Relaxed structures: amorphous La0.6Si0.4O1.03N0.44 on 4H-SiC

The learned potential PET-MAD made the insulator by melting and quenching. DFT then relaxed each cell, the stacks only partly.

A periodic stack with two interfaces, and hydrogen caps where the channel is cut (C120H24La24N20O50Si136), relaxed in r2SCAN:
374
Lattice="9.2284 5.328 0 -9.2284 5.328 0 0 0 46.4257" pbc="T T T"
Si -4.623 2.678 0.041
Si -3.097 5.305 0.044
Si -0.008 5.42 0.017
Si -1.515 8.01 0.037
Si 6.152 5.337 0.07
Si -6.158 5.372 0.07
C -1.524 4.446 0.545
C -3.075 1.797 0.622
C 0.001 1.778 0.628
C 3.104 1.817 0.633
C 1.516 4.45 0.555
C 4.606 4.441 0.585
C -7.695 4.456 0.628
C -3.059 7.097 0.581
C 3.079 7.116 0.65
C -4.616 4.445 0.692
C 7.682 4.438 0.658
C 0.028 7.156 0.663
Si -3.075 1.782 2.511
Si -0.001 1.776 2.5
Si 3.083 1.787 2.508
Si -4.615 4.438 2.545
Si -1.532 4.433 2.49
Si 1.533 4.439 2.485
Si 4.609 4.437 2.493
Si -3.077 7.104 2.5
Si 0.01 7.115 2.535
Si 3.076 7.106 2.522
Si -1.538 9.766 2.529
Si 1.534 9.769 2.516
C -1.538 0.888 3.142
C 1.538 0.888 3.142
C -6.152 3.552 3.142
C -3.076 3.552 3.142
C 0 3.552 3.142
C 3.076 3.552 3.142
C 6.152 3.552 3.142
C -4.614 6.216 3.142
C -1.538 6.216 3.142
C 1.538 6.216 3.142
C 4.614 6.216 3.142
C 0 8.88 3.142
Si -1.538 0.888 5.036
Si 1.538 0.888 5.036
Si -6.152 3.552 5.036
Si -3.076 3.552 5.036
Si 0 3.552 5.036
Si 3.076 3.552 5.036
Si 6.152 3.552 5.036
Si -4.614 6.216 5.036
Si -1.538 6.216 5.036
Si 1.538 6.216 5.036
Si 4.614 6.216 5.036
Si 0 8.88 5.036
C -3.076 1.776 5.666
C 0 1.776 5.666
C 3.076 1.776 5.666
C -7.69 4.44 5.666
C -4.614 4.44 5.666
C -1.538 4.44 5.666
C 1.538 4.44 5.666
C 4.614 4.44 5.666
C 7.69 4.44 5.666
C -3.076 7.104 5.666
C 0 7.104 5.666
C 3.076 7.104 5.666
Si -3.076 1.776 7.554
Si 0 1.776 7.554
Si 3.076 1.776 7.554
Si -7.69 4.44 7.554
Si -4.614 4.44 7.554
Si -1.538 4.44 7.554
Si 1.538 4.44 7.554
Si 4.614 4.44 7.554
Si 7.69 4.44 7.554
Si -3.076 7.104 7.554
Si 0 7.104 7.554
Si 3.076 7.104 7.554
C 0 0 8.178
C -4.614 2.664 8.178
C -1.538 2.664 8.178
C 1.538 2.664 8.178
C 4.614 2.664 8.178
C -6.152 5.328 8.178
C -3.076 5.328 8.178
C 0 5.328 8.178
C 3.076 5.328 8.178
C 6.152 5.328 8.178
C -1.538 7.992 8.178
C 1.538 7.992 8.178
Si 0 0 10.071
Si -4.614 2.664 10.071
Si -1.538 2.664 10.071
Si 1.538 2.664 10.071
Si 4.614 2.664 10.071
Si -6.152 5.328 10.071
Si -3.076 5.328 10.071
Si 0 5.328 10.071
Si 3.076 5.328 10.071
Si 6.152 5.328 10.071
Si -1.538 7.992 10.071
Si 1.538 7.992 10.071
C -3.076 1.776 10.702
C 0 1.776 10.702
C 3.076 1.776 10.702
C -7.69 4.44 10.702
C -4.614 4.44 10.702
C -1.538 4.44 10.702
C 1.538 4.44 10.702
C 4.614 4.44 10.702
C 7.69 4.44 10.702
C -3.076 7.104 10.702
C 0 7.104 10.702
C 3.076 7.104 10.702
H -3.076 1.776 11.772
H 0 1.776 11.772
H 3.076 1.776 11.772
H -7.69 4.44 11.772
H -4.614 4.44 11.772
H -1.538 4.44 11.772
H 1.538 4.44 11.772
H 4.614 4.44 11.772
H 7.69 4.44 11.772
H -3.076 7.104 11.772
H 0 7.104 11.772
H 3.076 7.104 11.772
H -3.076 1.776 15.632
H 0 1.776 15.632
H 3.076 1.776 15.632
H -7.69 4.44 15.632
H -4.614 4.44 15.632
H -1.538 4.44 15.632
H 1.538 4.44 15.632
H 4.614 4.44 15.632
H 7.69 4.44 15.632
H -3.076 7.104 15.632
H 0 7.104 15.632
H 3.076 7.104 15.632
C -3.076 1.776 16.702
C 0 1.776 16.702
C 3.076 1.776 16.702
C -7.69 4.44 16.702
C -4.614 4.44 16.702
C -1.538 4.44 16.702
C 1.538 4.44 16.702
C 4.614 4.44 16.702
C 7.69 4.44 16.702
C -3.076 7.104 16.702
C 0 7.104 16.702
C 3.076 7.104 16.702
Si 0 0 17.333
Si -4.614 2.664 17.333
Si -1.538 2.664 17.333
Si 1.538 2.664 17.333
Si 4.614 2.664 17.333
Si -6.152 5.328 17.333
Si -3.076 5.328 17.333
Si 0 5.328 17.333
Si 3.076 5.328 17.333
Si 6.152 5.328 17.333
Si -1.538 7.992 17.333
Si 1.538 7.992 17.333
C 0 0 19.227
C -4.614 2.664 19.227
C -1.538 2.664 19.227
C 1.538 2.664 19.227
C 4.614 2.664 19.227
C -6.152 5.328 19.227
C -3.076 5.328 19.227
C 0 5.328 19.227
C 3.076 5.328 19.227
C 6.152 5.328 19.227
C -1.538 7.992 19.227
C 1.538 7.992 19.227
Si -3.076 1.776 19.85
Si 0 1.776 19.85
Si 3.076 1.776 19.85
Si -7.69 4.44 19.85
Si -4.614 4.44 19.85
Si -1.538 4.44 19.85
Si 1.538 4.44 19.85
Si 4.614 4.44 19.85
Si 7.69 4.44 19.85
Si -3.076 7.104 19.85
Si 0 7.104 19.85
Si 3.076 7.104 19.85
C -3.076 1.776 21.738
C 0 1.776 21.738
C 3.076 1.776 21.738
C -7.69 4.44 21.738
C -4.614 4.44 21.738
C -1.538 4.44 21.738
C 1.538 4.44 21.738
C 4.614 4.44 21.738
C 7.69 4.44 21.738
C -3.076 7.104 21.738
C 0 7.104 21.738
C 3.076 7.104 21.738
Si -1.538 0.888 22.369
Si 1.538 0.888 22.369
Si -6.152 3.552 22.369
Si -3.076 3.552 22.369
Si 0 3.552 22.369
Si 3.076 3.552 22.369
Si 6.152 3.552 22.369
Si -4.614 6.216 22.369
Si -1.538 6.216 22.369
Si 1.538 6.216 22.369
Si 4.614 6.216 22.369
Si 0 8.88 22.369
C -1.538 0.888 24.262
C 1.538 0.888 24.262
C -6.152 3.552 24.262
C -3.076 3.552 24.262
C 0 3.552 24.262
C 3.076 3.552 24.262
C 6.152 3.552 24.262
C -4.614 6.216 24.262
C -1.538 6.216 24.262
C 1.538 6.216 24.262
C 4.614 6.216 24.262
C 0 8.88 24.262
Si -0.009 1.782 24.829
Si -4.617 4.434 24.893
Si -1.535 4.434 24.892
Si 4.606 4.446 24.92
Si 7.682 4.435 24.869
Si 1.541 4.45 24.915
Si -6.149 7.103 24.853
Si -3.068 7.096 24.906
Si 0 7.093 24.923
Si 3.083 7.092 24.939
Si 6.144 7.095 24.916
Si 1.547 9.761 24.86
C -0.02 1.762 26.708
C -6.158 7.083 26.695
C -4.633 4.415 26.784
C -1.53 4.407 26.752
C 1.526 4.447 26.8
C 4.601 4.423 26.82
C -3.064 7.082 26.825
C -0.002 7.089 26.813
C 6.145 7.062 26.805
C 1.552 9.75 26.792
C -1.547 9.752 26.801
C 3.094 7.085 26.861
Si 0.003 10.645 27.041
Si 1.514 2.652 27.31
Si -3.067 5.273 27.348
Si -4.633 7.963 27.328
Si -1.535 2.617 27.422
Si -6.145 5.335 27.385
Si -0.021 5.309 27.476
Si 6.133 5.293 27.505
Si -1.512 7.981 27.492
Si 1.536 7.956 27.468
Si 4.64 7.973 27.47
Si 3.056 5.304 27.553
N 1.497 2.465 28.97
O -3.043 5.028 28.991
O -6.154 5.552 29.042
O -4.857 7.816 28.985
O 1.573 8.071 29.049
N -1.535 2.615 29.126
O -4.326 2.796 29.129
O 6.159 5.124 29.117
O -0.103 5.278 29.105
O -1.538 8.083 29.101
O 3.073 5.273 29.185
Si 2.92 1.797 29.516
Si -2.897 3.467 29.659
La 0.259 3.551 30.657
La -1.88 6.489 30.731
La 4.505 4.255 30.768
La 7.788 5.15 31.028
O 2.881 2.206 31.066
O -2.515 3.858 31.184
La 1.857 7.619 31.196
O 0.717 9.635 31.511
O 5.648 5.806 31.879
O -4.092 6.17 32.156
N 0.127 6.24 32.201
N -2.425 8.382 32.227
O -0.339 1.628 32.441
La -6.928 5.797 32.524
O -5.687 3.754 32.791
Si -3.609 7.403 33.17
La -3.245 4.073 33.386
N 4.39 3.183 33.619
N 1.652 2.802 33.691
Si 0.056 2.288 33.893
La -0.771 7.901 33.916
La 4.844 5.708 34.097
N 2.773 6.881 34.088
Si 2.854 8.54 34.218
O -0.845 3.554 34.38
La 1.1 5.205 34.375
N -2.806 6.5 34.433
N 1.38 9.397 34.352
Si 3.096 2.821 34.636
O -3.053 2.087 34.735
O 0.064 1.08 35.095
O -6.073 6.55 35.191
O -5.33 4.006 35.356
Si 0.679 10.254 35.589
N 2.825 3.907 35.949
O -0.225 6.412 35.856
O -0.617 9.503 36.212
Si -5.76 5.316 36.276
La -2.434 5.398 36.47
O 5.082 5.378 36.492
La -2.033 1.183 36.654
O -7.375 5.063 36.785
Si 3.65 4.901 37.11
N -4.858 5.763 37.594
O 2.65 6.107 37.663
La 0.415 7.623 37.702
La 2.007 2.255 37.782
O -2.689 3.218 37.924
O -0.082 1.387 38.132
O -1.528 6.46 38.254
O 3.93 4.01 38.485
O 6.355 6.073 39.024
Si -3.112 2.344 39.24
La -3.146 8.155 39.393
O 1.139 3.708 39.563
O 4.635 7.977 39.836
N -0.889 8.805 39.838
La -5.183 4.999 39.91
La -0.978 4.929 40.032
O 1.013 6.955 40.043
O 2.741 1.675 40.061
La 3.1 5.907 40.082
La -0.647 0.527 40.202
O -2.013 2.754 40.389
O -3.189 5.931 40.442
Si 1.928 2.913 40.796
Si 0.266 8.184 40.951
O 1.3 9.471 41.23
O -3.495 8.443 41.611
O 0.799 2.12 41.733
N 2.669 4.092 41.728
O -1.395 4.62 42.289
N -0.242 7.381 42.405
O 3.599 6.917 42.486
La -2.919 2.883 42.587
O -4.649 4.715 42.63
O 7.371 5.993 42.564
La -2.739 6.653 42.792
La 4.654 4.456 43.138
La -7.669 5.57 43.199
La 0.783 4.06 43.362
Si 3.121 7.11 44.038
Si 0.07 7.372 44.039
Si -4.802 4.517 44.245
Si 7.7 6.094 44.165
N -1.548 2.435 44.6
N 1.602 7.927 44.606
N -4.82 2.827 44.705
N 9.072 5.293 44.71
N 3.044 5.532 44.681
O -4.399 8.031 44.69
O 1.581 2.51 44.773
O -3.316 5.115 44.799
N -6.072 5.371 44.816
O 6.311 5.389 44.835
O -0.07 5.782 44.77
O -1.313 7.943 44.796
Si -1.522 2.642 46.317
Si -4.584 7.996 46.318
Si 1.547 2.627 46.399
Si 9.22 5.329 46.415
Si 3.065 5.354 46.373
Si 1.58 8.028 46.418

A periodic stack with two interfaces, and hydrogen caps where the channel is cut (C120H24La24N20O50Si136), relaxed in r2SCAN:
374
Lattice="9.2284 5.328 0 -9.2284 5.328 0 0 0 46.5592" pbc="T T T"
Si -4.641 2.694 0.011
Si 1.585 2.704 0.007
Si -0.044 5.338 0.005
Si 1.513 7.917 0.033
Si -4.584 7.961 0.006
Si -1.524 7.968 0.04
Si 3.062 5.36 0.44
C 7.689 4.455 0.51
C 1.558 9.745 0.548
C -3.08 1.784 0.585
C 0.041 1.767 0.561
C 3.095 1.787 0.63
C -1.533 4.419 0.615
C 4.616 4.441 0.599
C -4.609 4.453 0.641
C -3.062 7.083 0.618
C 1.511 4.473 0.667
C -0.023 7.084 0.706
C 3.083 7.123 0.714
Si -3.07 1.779 2.483
Si 0.01 1.762 2.465
Si -4.61 4.444 2.503
Si -1.542 4.438 2.498
Si 4.623 4.437 2.549
Si 7.698 4.452 2.451
Si -6.15 7.095 2.506
Si -3.075 7.091 2.503
Si -0.011 7.102 2.544
Si 1.535 9.768 2.461
Si 1.521 4.444 2.571
Si 3.078 7.118 2.586
C -1.538 0.888 3.142
C 1.538 0.888 3.142
C -6.152 3.552 3.142
C -3.076 3.552 3.142
C 0 3.552 3.142
C 3.076 3.552 3.142
C 6.152 3.552 3.142
C -4.614 6.216 3.142
C -1.538 6.216 3.142
C 1.538 6.216 3.142
C 4.614 6.216 3.142
C 0 8.88 3.142
Si -1.538 0.888 5.036
Si 1.538 0.888 5.036
Si -6.152 3.552 5.036
Si -3.076 3.552 5.036
Si 0 3.552 5.036
Si 3.076 3.552 5.036
Si 6.152 3.552 5.036
Si -4.614 6.216 5.036
Si -1.538 6.216 5.036
Si 1.538 6.216 5.036
Si 4.614 6.216 5.036
Si 0 8.88 5.036
C -3.076 1.776 5.666
C 0 1.776 5.666
C 3.076 1.776 5.666
C -7.69 4.44 5.666
C -4.614 4.44 5.666
C -1.538 4.44 5.666
C 1.538 4.44 5.666
C 4.614 4.44 5.666
C 7.69 4.44 5.666
C -3.076 7.104 5.666
C 0 7.104 5.666
C 3.076 7.104 5.666
Si -3.076 1.776 7.554
Si 0 1.776 7.554
Si 3.076 1.776 7.554
Si -7.69 4.44 7.554
Si -4.614 4.44 7.554
Si -1.538 4.44 7.554
Si 1.538 4.44 7.554
Si 4.614 4.44 7.554
Si 7.69 4.44 7.554
Si -3.076 7.104 7.554
Si 0 7.104 7.554
Si 3.076 7.104 7.554
C 0 0 8.178
C -4.614 2.664 8.178
C -1.538 2.664 8.178
C 1.538 2.664 8.178
C 4.614 2.664 8.178
C -6.152 5.328 8.178
C -3.076 5.328 8.178
C 0 5.328 8.178
C 3.076 5.328 8.178
C 6.152 5.328 8.178
C -1.538 7.992 8.178
C 1.538 7.992 8.178
Si 0 0 10.071
Si -4.614 2.664 10.071
Si -1.538 2.664 10.071
Si 1.538 2.664 10.071
Si 4.614 2.664 10.071
Si -6.152 5.328 10.071
Si -3.076 5.328 10.071
Si 0 5.328 10.071
Si 3.076 5.328 10.071
Si 6.152 5.328 10.071
Si -1.538 7.992 10.071
Si 1.538 7.992 10.071
C -3.076 1.776 10.702
C 0 1.776 10.702
C 3.076 1.776 10.702
C -7.69 4.44 10.702
C -4.614 4.44 10.702
C -1.538 4.44 10.702
C 1.538 4.44 10.702
C 4.614 4.44 10.702
C 7.69 4.44 10.702
C -3.076 7.104 10.702
C 0 7.104 10.702
C 3.076 7.104 10.702
H -3.076 1.776 11.772
H 0 1.776 11.772
H 3.076 1.776 11.772
H -7.69 4.44 11.772
H -4.614 4.44 11.772
H -1.538 4.44 11.772
H 1.538 4.44 11.772
H 4.614 4.44 11.772
H 7.69 4.44 11.772
H -3.076 7.104 11.772
H 0 7.104 11.772
H 3.076 7.104 11.772
H -3.076 1.776 15.632
H 0 1.776 15.632
H 3.076 1.776 15.632
H -7.69 4.44 15.632
H -4.614 4.44 15.632
H -1.538 4.44 15.632
H 1.538 4.44 15.632
H 4.614 4.44 15.632
H 7.69 4.44 15.632
H -3.076 7.104 15.632
H 0 7.104 15.632
H 3.076 7.104 15.632
C -3.076 1.776 16.702
C 0 1.776 16.702
C 3.076 1.776 16.702
C -7.69 4.44 16.702
C -4.614 4.44 16.702
C -1.538 4.44 16.702
C 1.538 4.44 16.702
C 4.614 4.44 16.702
C 7.69 4.44 16.702
C -3.076 7.104 16.702
C 0 7.104 16.702
C 3.076 7.104 16.702
Si 0 0 17.333
Si -4.614 2.664 17.333
Si -1.538 2.664 17.333
Si 1.538 2.664 17.333
Si 4.614 2.664 17.333
Si -6.152 5.328 17.333
Si -3.076 5.328 17.333
Si 0 5.328 17.333
Si 3.076 5.328 17.333
Si 6.152 5.328 17.333
Si -1.538 7.992 17.333
Si 1.538 7.992 17.333
C 0 0 19.227
C -4.614 2.664 19.227
C -1.538 2.664 19.227
C 1.538 2.664 19.227
C 4.614 2.664 19.227
C -6.152 5.328 19.227
C -3.076 5.328 19.227
C 0 5.328 19.227
C 3.076 5.328 19.227
C 6.152 5.328 19.227
C -1.538 7.992 19.227
C 1.538 7.992 19.227
Si -3.076 1.776 19.85
Si 0 1.776 19.85
Si 3.076 1.776 19.85
Si -7.69 4.44 19.85
Si -4.614 4.44 19.85
Si -1.538 4.44 19.85
Si 1.538 4.44 19.85
Si 4.614 4.44 19.85
Si 7.69 4.44 19.85
Si -3.076 7.104 19.85
Si 0 7.104 19.85
Si 3.076 7.104 19.85
C -3.076 1.776 21.738
C 0 1.776 21.738
C 3.076 1.776 21.738
C -7.69 4.44 21.738
C -4.614 4.44 21.738
C -1.538 4.44 21.738
C 1.538 4.44 21.738
C 4.614 4.44 21.738
C 7.69 4.44 21.738
C -3.076 7.104 21.738
C 0 7.104 21.738
C 3.076 7.104 21.738
Si -1.538 0.888 22.369
Si 1.538 0.888 22.369
Si -6.152 3.552 22.369
Si -3.076 3.552 22.369
Si 0 3.552 22.369
Si 3.076 3.552 22.369
Si 6.152 3.552 22.369
Si -4.614 6.216 22.369
Si -1.538 6.216 22.369
Si 1.538 6.216 22.369
Si 4.614 6.216 22.369
Si 0 8.88 22.369
C -1.538 0.888 24.262
C 1.538 0.888 24.262
C -6.152 3.552 24.262
C -3.076 3.552 24.262
C 0 3.552 24.262
C 3.076 3.552 24.262
C 6.152 3.552 24.262
C -4.614 6.216 24.262
C -1.538 6.216 24.262
C 1.538 6.216 24.262
C 4.614 6.216 24.262
C 0 8.88 24.262
Si -0.003 1.773 24.891
Si -7.692 4.442 24.91
Si -4.62 4.445 24.897
Si -1.537 4.437 24.858
Si 1.544 4.446 24.899
Si 4.616 4.441 24.879
Si -6.153 7.094 24.913
Si -3.076 7.105 24.891
Si 0.001 7.104 24.89
Si 3.078 7.101 24.887
Si 6.15 7.099 24.899
Si -1.541 9.764 24.877
C -1.539 4.436 26.723
C 4.627 4.43 26.744
C 3.088 7.097 26.744
C -0.019 1.771 26.79
C -4.616 4.451 26.782
C 1.548 4.456 26.8
C -6.158 7.085 26.819
C -3.074 7.106 26.804
C -0.01 7.093 26.796
C 6.153 7.093 26.835
C -1.546 9.758 26.756
C 1.516 9.769 26.798
Si -0.008 5.316 27.341
Si -4.625 2.671 27.383
Si -1.541 2.681 27.369
Si 1.528 2.668 27.412
Si 4.601 2.66 27.381
Si -3.077 5.326 27.358
Si 3.121 5.338 27.44
Si 6.149 5.3 27.409
Si 9.205 5.319 27.389
Si -1.53 7.991 27.4
Si 1.545 7.968 27.421
Si -6.171 5.307 27.523
O 1.424 2.652 29.001
O -4.721 2.782 29.03
O 4.63 2.808 29.029
O -0.2 5.242 29.039
O -2.845 5.294 29
O -1.608 2.943 29.051
N 3.35 5.257 29.137
O 8.924 5.284 29.061
N 1.709 7.889 29.099
O -1.463 8.166 29.076
N -6.21 5.101 29.233
N 6.189 5.083 29.205
Si -1.574 4.509 29.648
Si 3.071 8.774 29.604
Si 4.64 4.328 29.686
Si -1.52 9.683 29.719
La 1.681 6.016 30.635
La 1.859 1.447 30.762
O -1.613 4.467 31.229
O 3.199 8.236 31.18
La -2.366 1.78 31.285
O 4.612 4.065 31.295
O -1.447 9.72 31.319
O 1.875 3.841 31.551
O -0.272 1.749 31.982
Si 3.34 3.898 32.373
La -1.644 7.26 32.388
O -7.062 4.886 32.512
O 0.872 7.858 32.535
Si 2.308 8.6 32.507
O 3.281 2.329 32.869
N 3.154 5.359 33.19
O 5.608 6.865 33.248
La 0.462 3.556 33.718
O 3.268 8.066 33.717
La -0.173 10.498 33.655
O -3.411 7.107 33.792
N -0.709 5.702 33.946
Si 4.098 6.564 33.885
La -5.199 5.583 34.006
N -1.486 8.756 34.52
O -0.68 1.748 34.774
O -3.221 4.495 34.818
Si -1.82 5.321 35.218
Si -2.861 7.935 35.173
O 1.374 9.674 35.247
La 0.494 7.443 35.294
O 2.133 3.1 35.474
O 4.31 6.554 35.506
La -2.698 2.249 35.694
N 5.051 3.379 35.969
O -1.024 4.136 36.064
O -5.559 6.33 36.144
Si 3.535 2.66 36.229
N -2.138 6.697 36.191
La -7.253 5.054 37.441
La 0.642 3.354 37.491
La 4.215 5.326 37.624
O 6.426 6.191 37.599
O 0.39 8.284 37.608
O 3.087 2.993 37.792
N 1.651 5.703 37.867
La -1.509 9.67 38.035
O 0.102 0.914 38.234
La -3.492 6.191 38.244
Si 1.417 7.301 38.428
O 2.803 8.175 38.359
O 5.761 3.433 39.039
O -5.644 5.664 39.059
N -2.752 4.18 39.279
Si 1.623 5.248 39.649
N 0.725 3.83 39.886
La -1.562 2.078 40.021
N 0.85 6.831 40.011
N 3.27 5.089 40.068
La -5.012 3.647 40.167
La 3.285 2.568 40.276
O 5.407 6.783 40.449
N -1.22 8.752 40.509
Si -2.925 8.427 40.616
N -3.393 6.815 40.912
La -1.338 5.385 40.979
Si 4.513 5.58 41.132
Si 0.266 8.074 41.128
O 1.473 9.162 41.281
N 5.356 4.155 41.657
O -1.341 0.947 42.123
O -1.502 3.527 42.104
O -4.778 4.156 42.415
O 2.838 2.425 42.506
O 3.928 6.274 42.508
N -0.133 7.314 42.631
La -1.631 9.679 43.242
La -4.307 6.294 43.303
La 0.32 2.124 43.363
La -3.282 2.443 43.36
La 2.321 9.097 43.534
La 3.519 4.305 43.756
Si 0.005 6.974 44.265
N -9.091 5.316 44.594
O 5.947 5.372 44.809
O -1.486 2.611 44.901
O -3.08 5.235 44.888
O -0.109 5.437 44.894
O -6.025 5.464 44.893
O -1.344 7.773 44.946
O -4.481 8.059 44.936
O 1.737 3.058 44.99
N 1.445 7.527 44.952
O 4.332 8.018 44.982
Si -9.171 5.32 46.304
Si 6.139 5.364 46.443
Si -1.51 2.649 46.52
Si -6.121 5.346 46.516
Si -3.07 5.288 46.502
